Relaxed structures: F-43m BAs(111)B on F-43m BeS(111)A

4 cells of BAs(111)B on 4 of BeS(111)A, with [1-10] along [10-1]; the film is strained by +1.8% and +1.8% in the plane and −0.3% along its normal. The learned potential PET-MAD placed the film on the substrate, for up to three pairs of terminations. DFT then relaxed up to 6 Å on each side of the interface, with the rest of the substrate held and the rest of the film rigid, and the same atoms of each slab alone.

The interface (32 As, 32 B, 32 Be and 32 S atoms), relaxed in r2SCAN+rVV10:
128
Lattice="6.8798 0 0 3.4399 5.9581 0 0 0 57.6" pbc="T T F"
S 1.736 1 6.747
S 5.148 0.998 6.746
S 3.438 3.955 6.746
Be 3.443 1.986 7.526
Be 6.881 1.561 7.589
Be 4.793 5.174 7.587
Be 8.964 5.174 7.591
S 3.44 1.985 9.635
S 6.879 2.005 9.609
S 5.176 4.955 9.608
S 8.582 4.955 9.612
Be 3.438 0.021 10.318
Be 1.738 2.967 10.319
Be 5.141 2.969 10.318
Be 3.44 5.957 10.326
S 0 0 12.416
S 3.44 0 12.416
S 1.72 2.979 12.416
S 5.16 2.979 12.416
Be 1.72 0.993 13.118
Be 5.16 0.993 13.118
Be 3.44 3.972 13.118
Be 6.88 3.972 13.118
S 1.72 0.993 15.224
S 5.16 0.993 15.224
S 3.44 3.972 15.224
S 6.88 3.972 15.224
Be 3.44 1.986 15.927
Be 6.88 1.986 15.927
Be 5.16 4.965 15.927
Be 8.6 4.965 15.927
S 3.44 1.986 18.033
S 6.88 1.986 18.033
S 5.16 4.965 18.033
S 8.6 4.965 18.033
Be 0 0 18.735
Be 3.44 0 18.735
Be 1.72 2.979 18.735
Be 5.16 2.979 18.735
S 0 0 20.842
S 3.44 0 20.842
S 1.72 2.979 20.842
S 5.16 2.979 20.842
Be 1.72 0.993 21.544
Be 5.16 0.993 21.544
Be 3.44 3.972 21.544
Be 6.88 3.972 21.544
S 1.719 0.994 23.639
S 5.16 0.994 23.639
S 3.439 3.974 23.639
S 6.879 3.974 23.657
Be 3.439 1.988 24.333
Be 6.879 1.979 24.343
Be 5.151 4.971 24.343
Be 8.607 4.971 24.343
S 3.439 1.989 26.421
S 6.879 1.977 26.451
S 5.149 4.974 26.452
S 8.609 4.974 26.451
Be 3.439 0.01 27.124
Be 1.725 2.979 27.123
Be 5.153 2.979 27.123
Be 6.879 0.004 27.159
S 6.878 0.003 29.41
As 5.178 2.995 29.35
As 8.579 2.994 29.351
As 6.878 5.94 29.351
B 1.726 1.002 30.079
B 5.152 1.002 30.078
B 3.438 3.967 30.079
B 6.879 3.976 30.088
As 1.706 0.99 32.14
As 5.171 0.99 32.139
As 3.438 3.991 32.14
As 6.878 3.976 32.142
B 3.439 1.99 32.792
B 6.878 1.994 32.822
B 5.162 4.968 32.822
B 8.595 4.968 32.822
As 3.439 1.991 34.884
As 6.878 1.991 34.884
As 5.158 4.97 34.884
As 8.598 4.97 34.884
B 3.439 0.005 35.563
B 6.878 0.005 35.563
B 5.159 2.984 35.563
B 8.598 2.984 35.563
As 3.439 0.005 37.636
As 6.878 0.005 37.636
As 5.159 2.984 37.636
As 8.598 2.984 37.636
B 1.719 0.998 38.315
B 5.159 0.998 38.315
B 3.439 3.977 38.315
B 6.878 3.977 38.315
As 1.719 0.998 40.388
As 5.158 0.998 40.388
As 3.439 3.977 40.388
As 6.878 3.977 40.388
B 3.439 1.991 41.067
B 6.878 1.991 41.067
B 5.159 4.97 41.067
B 8.598 4.97 41.067
As 3.439 1.991 43.141
As 6.878 1.991 43.141
As 5.158 4.97 43.141
As 8.598 4.97 43.141
B 3.439 0.005 43.819
B 6.878 0.005 43.819
B 5.159 2.984 43.819
B 8.598 2.984 43.819
As 1.722 2.981 45.936
As 5.161 3.012 45.877
As 3.468 5.946 45.877
As 6.854 5.945 45.877
B 5.161 0.997 46.287
B 1.722 1.01 46.637
B 3.431 3.969 46.636
B 6.893 3.968 46.638
As 5.165 0.993 48.249
As 1.724 1.004 48.848
As 3.436 3.967 48.847
As 6.895 3.967 48.85
B 5.166 4.966 49.045
B 3.658 1.865 49.338
B 6.671 1.865 49.337
B 8.607 5.214 49.338
As 5.167 0.995 50.878

The strained slab of F-43m BAs(111)B alone (32 As and 32 B atoms), relaxed in r2SCAN+rVV10:
64
Lattice="6.8798 0 0 3.4399 5.9581 0 0 0 35.84" pbc="T T F"
As 5.177 2.995 6.923
As 8.573 2.994 6.919
As 6.871 5.938 6.921
B 6.89 3.984 7.914
B 2.543 1.475 8.189
B 4.32 1.476 8.196
B 3.43 3.014 8.196
As 6.878 3.978 9.981
As 1.77 1.029 10.067
As 5.104 1.029 10.069
As 3.438 3.916 10.069
B 6.877 2.004 10.694
B 5.168 4.964 10.695
B 8.586 4.964 10.695
B 3.437 1.991 10.872
As 3.438 1.992 12.821
As 6.877 1.992 12.821
As 5.157 4.971 12.821
As 8.597 4.971 12.821
B 3.438 0.006 13.5
B 6.877 0.006 13.5
B 5.157 2.985 13.5
B 8.597 2.985 13.5
As 3.438 0.006 15.573
As 6.877 0.006 15.573
As 5.157 2.985 15.573
As 8.597 2.985 15.573
B 1.718 0.999 16.252
B 5.157 0.999 16.252
B 3.438 3.978 16.252
B 6.877 3.978 16.252
As 1.718 0.999 18.325
As 5.157 0.999 18.325
As 3.438 3.978 18.325
As 6.877 3.978 18.325
B 3.437 1.992 19.004
B 6.877 1.992 19.004
B 5.157 4.971 19.004
B 8.597 4.971 19.004
As 3.438 1.992 21.078
As 6.877 1.992 21.078
As 5.157 4.971 21.078
As 8.597 4.971 21.078
B 3.438 0.006 21.756
B 6.877 0.006 21.756
B 5.157 2.985 21.756
B 8.597 2.985 21.756
As 5.16 3.013 23.814
As 3.467 5.947 23.814
As 6.853 5.946 23.814
As 8.6 2.982 23.873
B 5.16 0.998 24.224
B 1.721 1.011 24.574
B 3.43 3.97 24.573
B 6.892 3.969 24.575
As 5.164 0.994 26.186
As 1.723 1.005 26.785
As 3.435 3.968 26.784
As 6.893 3.968 26.787
B 5.165 4.967 26.982
B 3.656 1.866 27.275
B 6.67 1.865 27.274
B 8.606 5.215 27.275
As 5.165 0.996 28.815

The interface (32 As, 32 B, 32 Be and 32 S atoms), relaxed in r2SCAN+rVV10:
128
Lattice="6.8798 0 0 3.4399 5.9581 0 0 0 56" pbc="T T F"
Be 1.72 2.975 6.744
S 1.721 1.044 7.211
S 5.16 0.992 7.183
S 3.393 3.945 7.205
S 6.924 3.944 7.204
Be 5.157 4.962 7.893
Be 3.545 1.925 8.009
Be 6.775 1.925 8.01
Be 8.598 5.085 8.007
S 5.161 4.962 10.003
S 3.441 1.986 10.089
S 6.879 1.985 10.089
S 8.601 4.966 10.088
Be 3.444 0.003 10.764
Be 6.877 0.002 10.764
Be 1.72 2.979 10.771
Be 5.16 2.973 10.764
S 0 0 12.86
S 3.44 0 12.86
S 1.72 2.979 12.86
S 5.16 2.979 12.86
Be 1.72 0.993 13.562
Be 5.16 0.993 13.562
Be 3.44 3.972 13.562
Be 6.88 3.972 13.562
S 1.72 0.993 15.668
S 5.16 0.993 15.668
S 3.44 3.972 15.668
S 6.88 3.972 15.668
Be 3.44 1.986 16.37
Be 6.88 1.986 16.37
Be 5.16 4.965 16.37
Be 8.6 4.965 16.37
S 3.44 1.986 18.477
S 6.88 1.986 18.477
S 5.16 4.965 18.477
S 8.6 4.965 18.477
Be 0 0 19.179
Be 3.44 0 19.179
Be 1.72 2.979 19.179
Be 5.16 2.979 19.179
S 0 0 21.285
S 3.44 0 21.285
S 1.72 2.979 21.285
S 5.16 2.979 21.285
Be 1.72 0.993 21.988
Be 5.16 0.993 21.988
Be 3.44 3.972 21.988
Be 6.88 3.972 21.988
S 1.72 0.994 24.075
S 5.16 0.994 24.075
S 3.44 3.973 24.075
S 6.88 3.972 24.152
Be 3.44 1.987 24.777
Be 6.88 1.953 24.798
Be 5.13 4.983 24.797
Be 8.629 4.983 24.799
S 3.439 1.987 26.846
S 6.88 1.88 26.913
S 5.066 5.02 26.912
S 8.692 5.02 26.914
B 0 0.001 27.633
Be 3.439 0.046 27.623
Be 1.758 2.958 27.623
Be 5.12 2.958 27.622
As 6.879 0.003 29.763
As 5.163 2.983 29.803
As 8.596 2.983 29.804
As 6.879 5.956 29.804
B 1.725 0.998 30.474
B 5.154 0.999 30.474
B 3.44 3.968 30.474
B 6.879 3.974 30.503
As 1.71 0.99 32.546
As 5.17 0.99 32.546
As 3.44 3.987 32.545
As 6.88 3.976 32.56
B 3.44 1.99 33.209
B 6.88 1.99 33.23
B 5.16 4.968 33.23
B 8.6 4.968 33.231
As 3.44 1.99 35.295
As 6.88 1.99 35.295
As 5.16 4.969 35.295
As 8.6 4.969 35.295
B 3.44 0.004 35.973
B 6.88 0.004 35.973
B 5.16 2.983 35.973
B 8.6 2.983 35.973
As 3.44 0.004 38.047
As 6.88 0.004 38.047
As 5.16 2.983 38.047
As 8.6 2.983 38.047
B 1.72 0.997 38.725
B 5.16 0.997 38.725
B 3.44 3.976 38.725
B 6.88 3.976 38.725
As 1.72 0.997 40.799
As 5.16 0.997 40.799
As 3.44 3.976 40.799
As 6.88 3.976 40.799
B 3.44 1.99 41.477
B 6.88 1.99 41.477
B 5.16 4.969 41.477
B 8.6 4.969 41.477
As 3.44 1.99 43.551
As 6.88 1.99 43.551
As 5.16 4.969 43.551
As 8.6 4.969 43.551
B 3.44 0.004 44.23
B 6.88 0.004 44.23
B 5.16 2.983 44.23
B 8.6 2.983 44.23
As 0.005 0.001 46.296
As 3.442 0.006 46.29
As 1.726 2.979 46.291
As 5.159 2.979 46.291
B 6.883 3.975 46.925
B 1.729 1 46.983
B 5.158 0.998 46.983
B 3.443 3.969 46.984
As 1.819 1.046 49.139
As 5.066 1.052 49.136
As 3.443 3.862 49.138
As 6.885 3.972 49.067
B 6.884 1.9 49.262
B 5.09 5.006 49.262
B 8.678 5.011 49.266

The strained slab of F-43m BAs(111)B alone (32 As and 32 B atoms), relaxed in r2SCAN+rVV10:
64
Lattice="6.8798 0 0 3.4399 5.9581 0 0 0 33.6" pbc="T T F"
B 1.717 0.998 6.684
As 5.157 2.985 7.161
As 0.032 0.025 7.406
As 3.403 0.026 7.406
As 1.718 2.944 7.406
B 5.158 1.104 8.037
B 3.529 3.925 8.038
B 6.786 3.925 8.037
B 1.718 0.999 8.399
As 5.158 0.999 10.146
As 3.438 3.977 10.146
As 6.877 3.977 10.146
As 1.718 0.998 10.344
B 8.598 4.97 10.845
B 3.46 2.004 10.878
B 6.855 2.004 10.878
B 5.158 4.945 10.877
As 3.437 1.991 12.942
As 6.877 1.991 12.942
As 5.157 4.97 12.942
As 8.597 4.97 12.942
B 3.437 0.005 13.621
B 6.877 0.005 13.621
B 5.157 2.985 13.621
B 8.597 2.985 13.621
As 3.437 0.005 15.694
As 6.877 0.005 15.694
As 5.157 2.984 15.694
As 8.597 2.984 15.694
B 1.718 0.999 16.373
B 5.157 0.999 16.373
B 3.437 3.978 16.373
B 6.877 3.978 16.373
As 1.718 0.998 18.446
As 5.157 0.998 18.446
As 3.437 3.977 18.446
As 6.877 3.977 18.446
B 3.438 1.992 19.125
B 6.877 1.992 19.125
B 5.157 4.971 19.125
B 8.597 4.971 19.125
As 3.437 1.991 21.198
As 6.877 1.991 21.198
As 5.157 4.97 21.198
As 8.597 4.97 21.198
B 3.437 0.005 21.877
B 6.877 0.005 21.877
B 5.157 2.985 21.877
B 8.597 2.985 21.877
As 0.002 0.003 23.943
As 3.44 0.007 23.938
As 1.724 2.981 23.938
As 5.157 2.98 23.938
B 1.726 1.001 24.63
B 5.156 0.999 24.63
B 3.44 3.97 24.631
B 6.881 3.976 24.572
As 6.883 3.973 26.714
As 1.816 1.047 26.786
As 5.063 1.053 26.783
As 3.441 3.863 26.785
B 6.881 1.901 26.91
B 5.088 5.007 26.909
B 8.676 5.012 26.913
